Relaxed structures: P42/mnm FeGa3(001) on Fd-3m Si(100)

2 cells of FeGa3(001) on 5 of Si(100), with [110] along [01-3]; the film is strained by −1.6% and −1.6% in the plane and +1.8% along its normal. The learned potential PET-MAD placed the film on the substrate, for up to three pairs of terminations. DFT then relaxed up to 6 Å on each side of the interface, with the rest of the substrate held and the rest of the film rigid, and the same atoms of each slab alone.

The strained slab of P42/mnm FeGa3(001) alone (28 Fe and 84 Ga atoms), relaxed in r2SCAN+rVV10:
112
Lattice="3.8403 7.6806 0 -7.6806 3.8403 0 0 0 35.84" pbc="T T F"
Ga 1.242 3.985 6.649
Ga -0.678 9.746 6.649
Ga 0.129 1.766 6.654
Ga -1.791 7.526 6.654
Ga -2.197 1.919 7.83
Ga -6.042 3.828 7.829
Ga -0.281 5.748 7.829
Ga -4.117 7.679 7.83
Fe -3.703 3.712 8.092
Fe 2.057 5.633 8.092
Fe -2.618 5.881 8.091
Fe 3.142 7.802 8.091
Ga -1.862 4.147 9.571
Ga -4.466 5.447 9.564
Ga 1.294 7.367 9.564
Ga -3.782 9.908 9.571
Ga 0.068 1.651 9.775
Ga 1.291 4.101 9.774
Ga -1.852 7.412 9.775
Ga -0.629 9.862 9.774
Ga -2.197 1.913 11.342
Fe -0.517 3.475 11.348
Ga -6.044 3.837 11.349
Ga -0.284 5.758 11.349
Fe -5.804 6.119 11.346
Ga -4.118 7.673 11.342
Fe -0.044 8.039 11.346
Fe -2.437 9.236 11.348
Ga 0.08 1.683 12.91
Ga 1.285 4.082 12.897
Ga -1.841 7.443 12.91
Ga -0.635 9.843 12.897
Ga -1.964 4.19 13.073
Ga -4.356 5.396 13.068
Ga 1.404 7.316 13.068
Ga -3.884 9.95 13.073
Ga -2.207 1.908 14.632
Fe -3.76 3.594 14.636
Ga -6.042 3.831 14.629
Fe 2.001 5.514 14.636
Ga -0.282 5.751 14.629
Fe -2.564 5.994 14.632
Ga -4.128 7.668 14.632
Fe 3.197 7.914 14.632
Ga -1.965 4.19 16.195
Ga -4.363 5.392 16.192
Ga 1.397 7.312 16.192
Ga -3.885 9.95 16.195
Ga 0.073 1.681 16.357
Ga 1.283 4.074 16.367
Ga -1.847 7.442 16.357
Ga -0.637 9.835 16.367
Ga -2.199 1.916 17.921
Fe -0.521 3.474 17.922
Ga -6.05 3.836 17.921
Ga -0.289 5.757 17.921
Fe -5.801 6.117 17.921
Ga -4.119 7.676 17.921
Fe -0.041 8.037 17.921
Fe -2.442 9.234 17.922
Ga 0.08 1.683 19.487
Ga 1.285 4.082 19.474
Ga -1.841 7.443 19.487
Ga -0.635 9.843 19.474
Ga -4.356 5.396 19.645
Ga 1.404 7.316 19.645
Ga -1.964 4.19 19.651
Ga -3.884 9.95 19.651
Ga -2.207 1.908 21.209
Fe -3.76 3.594 21.213
Ga -6.042 3.831 21.206
Fe 2.001 5.514 21.213
Ga -0.282 5.751 21.206
Fe -2.564 5.994 21.209
Ga -4.128 7.668 21.209
Fe 3.197 7.914 21.209
Ga -1.965 4.19 22.772
Ga -4.363 5.392 22.77
Ga 1.397 7.312 22.77
Ga -3.885 9.95 22.772
Ga 0.073 1.681 22.935
Ga 1.283 4.074 22.944
Ga -1.847 7.442 22.935
Ga -0.637 9.835 22.944
Ga -2.2 1.915 24.506
Fe -0.508 3.468 24.502
Ga -6.04 3.836 24.497
Ga -0.28 5.756 24.497
Fe -5.816 6.122 24.503
Ga -4.12 7.675 24.506
Fe -0.056 8.042 24.503
Fe -2.429 9.229 24.502
Ga 0.07 1.647 26.091
Ga 1.292 4.102 26.089
Ga -1.85 7.408 26.091
Ga -0.629 9.863 26.089
Ga -1.887 4.159 26.246
Ga -3.807 9.92 26.246
Ga -4.442 5.432 26.252
Ga 1.319 7.352 26.252
Fe -3.703 3.71 27.768
Fe 2.058 5.63 27.768
Fe -2.622 5.874 27.768
Fe 3.138 7.794 27.768
Ga -2.2 1.914 27.983
Ga -6.042 3.834 27.981
Ga -0.282 5.754 27.981
Ga -4.12 7.675 27.983
Ga 0.128 1.774 29.182
Ga 1.234 3.98 29.186
Ga -1.792 7.535 29.182
Ga -0.686 9.741 29.186

The interface (28 Fe, 84 Ga, 10 H and 85 Si atoms), relaxed in r2SCAN+rVV10:
207
Lattice="3.8403 7.6806 0 -7.6806 3.8403 0 0 0 60.48" pbc="T T F"
H -1.918 1.659 6.93
H -5.758 5.5 6.93
H -1.918 5.5 6.93
H 1.923 5.5 6.93
H -1.918 9.34 6.93
H -5.766 3.691 8.08
H -1.926 3.691 8.08
H -5.766 7.531 8.08
H -1.926 7.531 8.08
H 1.915 7.531 8.08
Si -1.92 2.223 8.303
Si -5.761 6.063 8.303
Si -1.92 6.063 8.303
Si 1.92 6.063 8.303
Si -1.92 9.904 8.303
Si -0.001 1.895 9.595
Si -3.842 5.736 9.595
Si -0.001 5.736 9.595
Si -3.842 9.576 9.595
Si -0.001 9.576 9.595
Si -3.84 3.818 10.951
Si 0 3.818 10.951
Si -3.84 7.658 10.951
Si 0 7.658 10.951
Si -3.84 11.498 10.951
Si -5.761 3.842 12.307
Si -1.921 3.842 12.307
Si 1.92 3.842 12.307
Si -1.921 7.683 12.307
Si 1.92 7.683 12.307
Si -1.92 1.92 13.662
Si -5.76 5.76 13.662
Si -1.92 5.76 13.662
Si 1.92 5.76 13.662
Si -1.92 9.601 13.662
Si -3.84 1.92 15.019
Si 0 1.92 15.019
Si -3.84 5.76 15.019
Si 0 5.76 15.019
Si -3.84 9.601 15.019
Si 0 0 16.377
Si -3.84 3.84 16.377
Si 0 3.84 16.377
Si -3.84 7.681 16.377
Si 0 7.681 16.377
Si -5.76 3.84 17.735
Si -1.92 3.84 17.735
Si 1.92 3.84 17.735
Si -1.92 7.681 17.735
Si 1.92 7.681 17.735
Si -1.92 1.92 19.093
Si -5.76 5.76 19.093
Si -1.92 5.76 19.093
Si 1.92 5.76 19.093
Si -1.92 9.601 19.093
Si -3.84 1.92 20.45
Si 0 1.92 20.45
Si -3.84 5.76 20.45
Si 0 5.76 20.45
Si -3.84 9.601 20.45
Si 0 0 21.808
Si -3.84 3.84 21.808
Si 0 3.84 21.808
Si -3.84 7.681 21.808
Si 0 7.681 21.808
Si -5.76 3.84 23.166
Si -1.92 3.84 23.166
Si 1.92 3.84 23.166
Si -1.92 7.681 23.166
Si 1.92 7.681 23.166
Si -1.92 1.92 24.524
Si -5.76 5.76 24.524
Si -1.92 5.76 24.524
Si 1.92 5.76 24.524
Si -1.92 9.601 24.524
Si 0.004 9.552 25.821
Si 0.008 1.912 25.926
Si 0.012 5.656 25.904
Si -3.849 5.84 25.883
Si -3.859 9.656 25.893
Si -3.851 3.833 27.083
Si 0.04 7.62 27.144
Si -7.66 3.858 27.331
Si -3.899 7.783 27.283
Si 0.11 3.764 27.399
Si -1.997 3.743 28.478
Si -1.872 7.853 28.454
Si -5.631 3.829 28.613
Si 1.858 7.652 28.611
Si -5.653 7.62 28.921
Si -2.452 5.87 29.511
Si -2.636 1.898 29.814
Si -1.251 9.576 30.049
Si -4.759 5.577 30.129
Si 1.71 5.827 30.131
Ga -0.574 5.477 30.934
Ga -6.575 3.87 31.107
Ga -0.653 2.022 31.224
Ga -2.754 7.359 31.561
Ga -2.35 3.937 32.138
Ga -4.354 9.826 32.095
Ga -0.084 8.126 32.191
Fe -2.025 9.516 32.272
Fe -4.597 4.476 32.374
Fe -0.016 3.899 32.545
Ga -5.985 6.243 32.5
Fe 1.086 6.162 32.465
Ga -3.989 2.567 33.85
Ga -6.407 3.733 33.927
Ga 1.804 4.529 34.039
Ga -0.679 5.711 34.032
Ga -3.825 5.819 34.147
Ga 1.926 7.675 34.096
Ga -0.78 2.456 34.209
Ga -2.677 8.266 34.226
Fe -0.158 0.624 35.695
Fe -2.586 1.833 35.686
Ga -2.366 4.111 35.705
Ga -6.151 6.031 35.686
Fe -2.082 6.395 35.726
Fe -4.471 7.597 35.748
Ga -0.395 7.953 35.681
Ga -4.252 9.877 35.72
Ga -0.764 2.437 37.265
Ga -3.89 5.798 37.278
Ga 1.87 7.718 37.278
Ga -2.685 8.197 37.265
Ga -4.013 2.545 37.441
Ga -6.406 3.751 37.436
Ga 1.747 4.465 37.441
Ga -0.645 5.671 37.436
Fe -0.049 3.869 39.004
Ga -2.331 4.106 38.997
Fe -4.613 4.349 39
Ga -6.177 6.023 38.999
Fe 1.147 6.269 39
Ga -0.417 7.944 38.999
Fe -1.969 9.63 39.004
Ga -4.252 9.867 38.997
Ga -4.014 2.545 40.563
Ga -6.413 3.747 40.56
Ga 1.746 4.465 40.563
Ga -0.652 5.667 40.56
Ga -0.766 2.429 40.734
Ga -3.897 5.797 40.725
Ga 1.864 7.717 40.725
Ga -2.686 8.189 40.734
Fe -0.17 0.632 42.289
Fe -2.571 1.829 42.29
Ga -2.339 4.112 42.288
Ga -6.169 6.031 42.289
Fe -2.09 6.392 42.289
Fe -4.491 7.589 42.29
Ga -0.408 7.952 42.289
Ga -4.259 9.872 42.288
Ga -0.764 2.437 43.842
Ga -2.685 8.197 43.842
Ga -3.89 5.798 43.855
Ga 1.87 7.718 43.855
Ga -4.013 2.545 44.019
Ga -6.406 3.751 44.013
Ga 1.747 4.465 44.019
Ga -0.645 5.671 44.013
Fe -0.049 3.869 45.581
Ga -2.331 4.106 45.574
Fe -4.613 4.349 45.577
Ga -6.177 6.023 45.577
Fe 1.147 6.269 45.577
Ga -0.417 7.944 45.577
Fe -1.969 9.63 45.581
Ga -4.252 9.867 45.574
Ga -4.014 2.545 47.14
Ga -6.413 3.747 47.138
Ga 1.746 4.465 47.14
Ga -0.652 5.667 47.138
Ga -0.766 2.429 47.312
Ga -3.897 5.797 47.303
Ga 1.864 7.717 47.303
Ga -2.686 8.189 47.312
Fe -0.184 0.637 48.87
Fe -2.557 1.822 48.862
Ga -2.337 4.106 48.879
Ga -6.157 6.02 48.887
Fe -2.104 6.397 48.87
Fe -4.477 7.582 48.862
Ga -0.397 7.941 48.887
Ga -4.258 9.867 48.879
Ga -0.729 2.436 50.459
Ga -3.888 5.765 50.473
Ga 1.872 7.686 50.473
Ga -2.649 8.196 50.459
Ga -3.999 2.546 50.57
Ga -6.486 3.769 50.603
Ga 1.761 4.466 50.57
Ga -0.725 5.689 50.603
Fe -0.003 3.983 52.07
Fe -1.924 9.743 52.07
Fe -4.639 4.33 52.195
Fe 1.121 6.25 52.195
Ga -2.293 3.57 52.387
Ga -6.155 6.134 52.413
Ga -0.394 8.054 52.413
Ga -4.213 9.33 52.387
Ga -3.293 5.769 53.404
Ga 2.468 7.69 53.404
Ga -6.501 3.728 53.579
Ga -0.741 5.648 53.579

The strained slab of P42/mnm FeGa3(001) alone (28 Fe and 84 Ga atoms), relaxed in r2SCAN+rVV10:
112
Lattice="3.8403 7.6806 0 -7.6806 3.8403 0 0 0 35.84" pbc="T T F"
Ga -6.494 3.853 6.657
Ga -0.734 5.773 6.658
Ga -0.433 1.964 6.767
Ga -2.353 7.725 6.767
Ga -2.437 4.07 7.84
Ga -4.357 9.831 7.84
Ga -5.818 6.252 7.91
Ga -0.058 8.172 7.91
Fe -0.092 3.907 8.002
Fe -2.012 9.667 8.002
Fe -4.723 4.234 8.16
Fe 1.037 6.154 8.16
Ga -3.989 2.523 9.577
Ga -6.484 3.792 9.649
Ga 1.771 4.443 9.578
Ga -0.723 5.712 9.649
Ga -0.798 2.432 9.76
Ga -3.901 5.755 9.771
Ga 1.859 7.675 9.771
Ga -2.718 8.192 9.76
Fe -0.205 0.622 11.342
Fe -2.599 1.821 11.343
Ga -2.38 4.098 11.342
Ga -6.21 6.044 11.335
Fe -2.125 6.382 11.342
Fe -4.52 7.582 11.343
Ga -0.45 7.964 11.335
Ga -4.3 9.858 11.342
Ga -0.804 2.43 12.896
Ga -3.93 5.791 12.909
Ga 1.831 7.711 12.909
Ga -2.724 8.19 12.896
Ga -4.053 2.537 13.072
Ga -6.446 3.744 13.067
Ga 1.707 4.458 13.072
Ga -0.685 5.664 13.067
Fe -0.089 3.862 14.635
Ga -2.371 4.099 14.628
Fe -4.653 4.341 14.631
Ga -6.217 6.016 14.63
Fe 1.107 6.261 14.631
Ga -0.456 7.936 14.63
Fe -2.009 9.622 14.635
Ga -4.291 9.859 14.628
Ga -4.054 2.538 16.194
Ga -6.453 3.74 16.191
Ga 1.706 4.458 16.194
Ga -0.692 5.66 16.191
Ga -0.806 2.422 16.366
Ga -3.937 5.79 16.356
Ga 1.824 7.71 16.356
Ga -2.726 8.182 16.366
Fe -0.21 0.624 17.92
Fe -2.611 1.821 17.921
Ga -2.379 4.104 17.919
Ga -6.209 6.024 17.92
Fe -2.13 6.385 17.92
Fe -4.531 7.582 17.921
Ga -0.448 7.944 17.92
Ga -4.299 9.865 17.919
Ga -0.804 2.43 19.473
Ga -3.93 5.791 19.486
Ga 1.831 7.711 19.486
Ga -2.724 8.19 19.473
Ga -4.053 2.537 19.65
Ga -6.446 3.744 19.644
Ga 1.707 4.458 19.65
Ga -0.685 5.664 19.644
Fe -0.089 3.862 21.212
Ga -2.371 4.099 21.205
Fe -4.653 4.341 21.208
Ga -6.217 6.016 21.208
Fe 1.107 6.261 21.208
Ga -0.456 7.936 21.208
Fe -2.009 9.622 21.212
Ga -4.291 9.859 21.205
Ga -4.054 2.538 22.771
Ga -6.453 3.74 22.769
Ga 1.706 4.458 22.771
Ga -0.692 5.66 22.769
Ga -0.806 2.422 22.943
Ga -3.937 5.79 22.934
Ga 1.824 7.71 22.934
Ga -2.726 8.182 22.943
Fe -0.223 0.629 24.501
Fe -2.597 1.814 24.493
Ga -2.377 4.099 24.51
Ga -6.197 6.013 24.518
Fe -2.144 6.39 24.501
Fe -4.517 7.575 24.493
Ga -0.436 7.933 24.518
Ga -4.297 9.859 24.51
Ga -0.769 2.428 26.09
Ga -3.928 5.758 26.104
Ga 1.833 7.678 26.104
Ga -2.689 8.189 26.09
Ga -4.039 2.538 26.201
Ga -6.526 3.761 26.234
Ga 1.722 4.459 26.201
Ga -0.765 5.681 26.234
Fe -0.043 3.975 27.701
Fe -1.963 9.736 27.701
Fe -4.679 4.323 27.826
Fe 1.082 6.243 27.826
Ga -2.332 3.563 28.018
Ga -6.194 6.126 28.044
Ga -0.434 8.046 28.044
Ga -4.253 9.323 28.018
Ga -3.333 5.762 29.035
Ga 2.428 7.682 29.035
Ga -6.541 3.721 29.21
Ga -0.78 5.641 29.21
